Relaxed surfaces of BaIn2Se4 (Fddd)

Miller indices refer to the conventional cell with roughly a = 13.8 Å, b = 23.0 Å, c = 23.3 Å. A slab's termination, or an adsorbate's site, needn't be the most stable one. Unless it was free, the lattice is the bulk crystal's, which may come from another functional.

A (011) slab (16 Ba, 32 In and 64 Se atoms), relaxed in r2SCAN with the first 40 atoms held:
112
Lattice="13.7208 0 0 0 16.1826 0 0 0 30.9633" pbc="T T F"
In 2.235 5.279 12.601
In 4.626 13.371 12.601
In 8.584 4.62 13.293
In 11.998 12.711 13.293
Ba 1.715 0.373 13.478
Ba 8.575 0.373 13.478
Ba 5.145 8.464 13.478
Ba 12.006 8.464 13.478
In 11.998 4.218 13.663
In 8.584 12.309 13.663
In 4.626 3.558 14.355
In 2.235 11.65 14.355
Se 7.096 3.102 14.85
Se 3.417 5.829 14.869
Se 10.308 5.816 14.867
Se 13.486 11.193 14.85
Se 3.443 13.92 14.869
Se 10.274 13.908 14.867
Se 0.038 2.906 14.973
Se 6.823 10.997 14.973
Se 3.393 1.901 15.991
Se 3.468 9.993 15.991
Se 6.873 7.108 16.132
Se 13.704 7.11 16.144
Se 6.877 15.202 16.144
Se 13.708 15.2 16.132
Se 10.055 1.781 16.188
Se 10.526 9.873 16.188
In 12.525 1.292 16.651
In 8.056 9.383 16.651
In 5.153 0.609 17.32
In 1.707 8.7 17.32
Ba 1.715 4.436 17.487
Ba 5.145 12.527 17.487
Ba 8.575 4.508 17.559
Ba 12.006 12.6 17.559
In 8.567 0.244 17.726
In 12.014 8.335 17.726
In 5.665 7.652 18.395
In 1.196 15.743 18.395
Se 10.769 1.583 8.02
Se 13.43 6.916 7.96
Se 6.528 6.989 8.01
Se 9.812 9.674 8.02
Se 7.151 15.007 7.96
Se 0.332 15.08 8.01
Se 3.861 1.721 8.06
Se 2.999 9.812 8.06
In 8.84 0.389 9.211
In 1.887 0.576 9.178
In 11.741 8.481 9.211
In 4.974 8.667 9.178
In 5.451 0.132 9.394
In 1.409 8.224 9.394
Ba 11.95 4.291 9.541
Ba 8.631 12.383 9.541
In 12.278 0.024 9.588
In 8.304 8.115 9.588
Ba 5.39 4.389 9.776
Ba 1.471 12.48 9.776
Se 7.095 1.697 10.704
Se 0.186 1.777 10.727
Se 13.486 9.789 10.704
Se 6.674 9.869 10.727
Se 10.296 6.946 10.78
Se 3.3 7.004 10.781
Se 10.285 15.037 10.78
Se 3.56 15.096 10.781
Se 6.876 6.021 12.043
Se 13.705 14.112 12.043
Se 3.438 3.027 12.079
Se 10.303 2.98 12.119
Se 13.494 5.76 12.097
Se 3.422 11.118 12.079
Se 10.278 11.071 12.119
Se 7.088 13.851 12.097
Se 3.213 7.136 18.847
Se 3.647 15.227 18.847
Se 0.015 1.833 18.893
Se 6.836 1.771 18.941
Se 0.025 9.862 18.941
Se 6.845 9.925 18.893
Se 10.208 7.069 19.036
Se 10.373 15.16 19.036
Se 3.599 3.273 19.887
Se 3.261 11.365 19.887
Se 6.861 6.003 20.217
Se -0.001 14.094 20.217
Se 10.219 3.157 20.287
Se 10.362 11.248 20.287
Se 0.212 5.693 20.439
Se 6.648 13.784 20.439
In 11.419 5.484 20.757
In 9.162 13.576 20.757
Ba 12.171 0.6 21.507
In 4.979 4.732 21.532
Ba 8.41 8.691 21.507
In 1.882 12.824 21.532
Ba 4.468 0.612 21.626
Ba 2.393 8.703 21.626
In 1.701 3.9 21.709
In 5.159 11.991 21.709
In 8.493 4.257 21.89
In 12.089 12.348 21.89
Se 1.292 1.597 22.652
Se 5.569 9.688 22.652
Se 10.039 6.04 22.927
Se 10.542 14.131 22.927
Se 6.507 3.15 22.981
Se 3.146 5.722 23.005
Se 0.354 11.242 22.981
Se 3.714 13.813 23.005

A (011) slab (16 Ba, 32 In and 64 Se atoms), relaxed in r2SCAN with the first 48 atoms held:
112
Lattice="13.7208 0 0 0 16.1826 0 0 0 31.9812" pbc="T T F"
In 12.525 1.292 12.568
In 8.056 9.383 12.568
In 5.153 0.609 13.237
In 1.707 8.7 13.237
Ba 1.715 4.436 13.404
Ba 5.145 12.527 13.404
Ba 8.575 4.508 13.476
Ba 12.006 12.6 13.476
In 8.567 0.244 13.644
In 12.014 8.335 13.644
In 5.665 7.652 14.312
In 1.196 15.743 14.312
Se 0.013 1.836 14.832
Se 6.843 1.834 14.819
Se 3.195 7.163 14.775
Se 0.017 9.925 14.819
Se 6.847 9.927 14.832
Se 3.665 15.254 14.775
Se 10.253 7.043 14.973
Se 10.328 15.134 14.973
Se 6.898 6.038 15.991
Se 13.683 14.13 15.991
Se 3.447 3.128 16.096
Se 10.278 3.115 16.095
Se 0.235 5.842 16.113
Se 3.413 11.219 16.096
Se 10.304 11.207 16.095
Se 6.625 13.933 16.113
In 11.486 5.386 16.608
In 9.095 13.477 16.608
In 5.137 4.726 17.301
In 1.723 12.818 17.301
Ba 5.145 0.48 17.486
Ba 12.006 0.48 17.486
Ba 1.715 8.571 17.486
Ba 8.575 8.571 17.486
In 1.723 4.324 17.671
In 5.137 12.416 17.671
In 9.095 3.665 18.363
In 11.486 11.756 18.363
Se 6.625 3.209 18.858
Se 3.413 5.923 18.875
Se 10.304 5.935 18.877
Se 0.235 11.3 18.858
Se 3.447 14.014 18.875
Se 10.278 14.027 18.877
Se 13.683 3.012 18.981
Se 6.898 11.104 18.981
Se 13.314 5.674 7.948
Se 7.221 13.84 7.934
Se 9.946 2.925 7.951
Se 3.698 11.015 7.988
Se 10.564 11.001 7.959
Se 0.455 13.741 8.019
Se 3.17 2.819 8.057
In 8.101 5.031 8.799
In 1.528 4.532 9.09
In 5.283 12.7 9.111
In 12.216 12.594 9.218
In 8.847 12.341 9.336
In 11.573 4.216 9.386
Ba 1.673 0.225 9.536
Ba 8.553 0.475 9.503
Ba 11.965 8.326 9.577
In 1.947 12.171 9.582
Ba 4.856 8.487 9.808
In 4.518 3.362 10.252
Se 10.439 13.951 10.637
Se 13.566 2.934 10.695
Se 6.973 3.106 10.711
Se 3.264 5.681 10.674
Se 6.97 11.066 10.711
Se 3.625 13.926 10.681
Se 10.195 5.868 10.786
Se 13.659 11.065 10.804
Se 3.264 1.816 11.994
Se 6.867 7.128 12.036
Se 3.394 10.12 11.98
Se 10.062 1.803 12.124
Se 13.704 7.078 12.1
Se 10.512 9.914 12.116
Se 6.881 15.186 12.078
Se 13.688 15.186 12.066
Se 6.817 7.273 20.142
Se 10.373 10.102 20.098
Se 3.461 1.939 20.153
Se 10.141 1.925 20.185
Se 13.529 15.276 20.217
Se 3.245 10.049 20.284
Se 6.66 15.252 20.264
Se 0.171 7.236 20.47
In 5.72 9.569 20.723
Ba 12.155 4.568 21.272
Ba 8.557 12.673 21.342
In 1.453 0.838 21.366
Ba 5.159 4.595 21.459
Ba 1.659 12.758 21.464
In 8.269 0.67 21.572
In 12.047 8.785 21.624
In 4.889 0.386 21.733
In 11.851 0.312 21.777
In 1.94 8.534 21.957
In 7.847 7.821 22.519
Se 10.351 7.184 22.925
Se 6.943 10.252 22.903
Se 9.911 15.34 22.949
Se 2.93 15.427 22.933
Se 6.565 1.929 23.02
Se 13.412 1.962 22.961
Se 0.132 10.082 23.056
Se 3.508 6.729 23.215
Se 5.781 6.668 24.011

A (001) slab (8 Ba, 16 In and 32 Se atoms), relaxed in r2SCAN with the first 12 atoms held:
56
Lattice="13.277 0 0 -6.1873 11.7472 0 0 0 27.3691" pbc="T T F"
Se 1.77 2.919 12.75
Se 8.414 2.955 12.75
Se -1.328 8.799 12.76
Se 5.324 8.822 12.76
Ba -4.64 8.81 13.608
Ba -1.547 2.937 13.659
Ba 5.092 2.937 13.71
Ba 1.998 8.81 13.659
Se 0.015 0.011 14.568
Se 6.645 0.011 14.558
Se 3.538 5.863 14.558
Se 10.169 5.863 14.568
Ba 5.092 2.937 8.432
Ba -4.64 8.81 8.454
Se 8.303 2.887 8.794
Se 1.881 2.987 8.794
Se -1.424 8.813 8.767
Se 5.42 8.808 8.767
Se 11.702 1.199 10.68
In 0.997 1.456 10.723
In 9.186 4.418 10.723
Se -1.519 4.675 10.68
Se 1.768 7.071 10.736
Se 2.228 10.55 10.736
In 7.864 1.262 10.842
In 2.32 4.611 10.842
In -0.831 7.139 10.754
In 5.779 7.215 10.788
In -1.782 10.406 10.788
In 4.827 10.482 10.754
Se 5.189 1.092 10.911
Se 4.995 4.782 10.911
Se 8.405 6.885 10.872
Se -4.409 10.736 10.872
Se 0.397 7.704 16.4
Se 3.599 9.917 16.4
In 8.273 0.341 16.531
In 1.231 1.264 16.502
Se 10.058 2.168 16.452
Se 0.125 3.706 16.452
In 8.952 4.61 16.502
In 1.91 5.533 16.531
Se 3.663 1.924 16.63
Se 6.52 3.95 16.63
In 5.248 6.216 16.56
In -2.149 7.247 16.577
Se 7.108 7.975 16.594
Se -3.112 9.646 16.594
In 6.146 10.374 16.577
In -1.252 11.405 16.56
Se -0.024 0.106 18.529
Se 10.207 5.767 18.529
Se 3.491 5.969 18.547
Se 0.505 11.652 18.547
Ba 1.998 8.81 18.821
Ba -1.547 2.937 18.928

A (113) slab (16 Ba, 32 In and 64 Se atoms), relaxed in r2SCAN with the first 39 atoms held:
112
Lattice="13.277 0 0 2.6424 21.0512 0 0 0 29.4723" pbc="T T F"
In 10.286 2.402 12.562
In 0.349 1.755 12.993
In 6.433 0.98 13.511
Ba 13.503 6.084 13.538
Ba 6.864 6.112 13.581
Se 3.574 11.078 13.743
In 6.204 11.218 13.688
In 12.843 11.214 13.682
Se 8.93 0.528 13.823
Se 10.212 11.107 13.788
Se 2.201 0.289 13.979
Se 10.181 6.625 14.332
Se 4.851 17.144 14.336
Se 11.498 17.138 14.327
Se 5.302 3.165 14.421
Se 11.949 3.171 14.429
Se 3.548 6.594 14.352
Se 6.632 13.697 14.429
Se 13.283 13.678 14.442
Se 7.982 20.032 14.834
Se 13.543 9.14 15.01
Se 14.53 19.793 14.99
In 2.896 9.022 15.103
In 9.535 9.036 15.125
Se 6.904 9.169 15.055
Ba 3.319 14.151 15.145
Ba 9.958 14.179 15.188
In 3.75 19.325 15.28
In 9.835 18.54 15.782
In 13.174 17.886 16.201
In 5.982 17.101 16.703
Ba 3.77 1.223 16.837
Ba 10.409 1.196 16.795
Se 13.463 6.206 16.928
In 10.832 6.339 16.857
In 4.193 6.353 16.879
Se 6.824 6.235 16.973
Se 8.479 16.633 16.992
Se 15.027 16.394 17.148
Se 8.338 5.857 7.903
Se 1.473 5.979 7.894
Se 11.576 9.186 8.291
Se 4.683 8.6 8.536
Ba 13.412 3.362 9.121
In 6.708 7.241 9.232
In 13.07 7.517 9.287
In 3.166 6.767 9.679
In 9.378 5.758 10.25
Ba 10.003 10.725 10.494
Ba 3.269 10.85 10.541
Se 6.365 16.075 10.491
Se 13 16.122 10.536
Se 5.097 5.358 10.685
Se 11.89 5.552 10.702
Se 5.357 0.972 11.123
Se 11.972 1.043 11.055
Se 6.628 11.558 11.107
Se 13.269 11.601 11.112
Se 9.808 18.747 11.059
Se 8.253 7.973 11.235
Se 1.578 8.127 11.227
In 3.919 16.404 11.235
In 10.523 16.411 11.214
Se 3.18 18.74 11.164
Se 8.368 3.78 11.614
Se 3.062 14.074 11.742
Se 9.722 14.065 11.747
Se 1.78 3.638 11.795
In 7.085 14.042 11.866
In 13.691 14.07 11.886
In 4.328 3.162 11.987
Ba 6.559 19.134 11.963
Ba 13.14 19.156 12.009
Se 0.486 1.686 17.538
Se 7.079 1.66 17.534
Se 1.827 12.302 17.473
Se 3.56 8.807 17.64
Se 8.536 12.166 17.563
Se 10.165 8.735 17.671
Se 4.845 19.235 17.653
Se 11.509 19.268 17.665
Se 10.091 4.25 18.119
Se 11.409 14.826 18.108
Se 5.05 14.935 18.069
Ba 6.852 9.446 18.249
In 7.427 4.122 18.313
In 0.976 4.164 18.333
Se 3.569 4.331 18.29
Ba 13.441 9.501 18.269
In 13.863 14.431 18.533
In 6.991 13.528 19.172
In 3.431 12.94 19.402
In 10.35 12.787 19.485
Ba 9.798 17.116 20.043
Ba 3.177 17.31 20.035
Se 10.724 1.028 20.096
In 6.559 1.299 20.103
In 13.399 1.285 20.092
Se 3.959 1.288 20.209
Se 5.431 11.675 20.258
Se 11.992 11.203 20.418
In 12.362 19.818 20.677
In 5.902 19.979 20.708
Se 13.567 3.797 20.844
Se 1.856 14.37 20.807
Se 6.526 17.608 20.783
Se 7.133 3.759 20.88
Se 13.167 17.527 20.934
Se 8.672 14.177 20.98
Ba 10.351 3.893 21.227
Se 9.954 20.28 21.427
Se 3.439 20.321 21.49
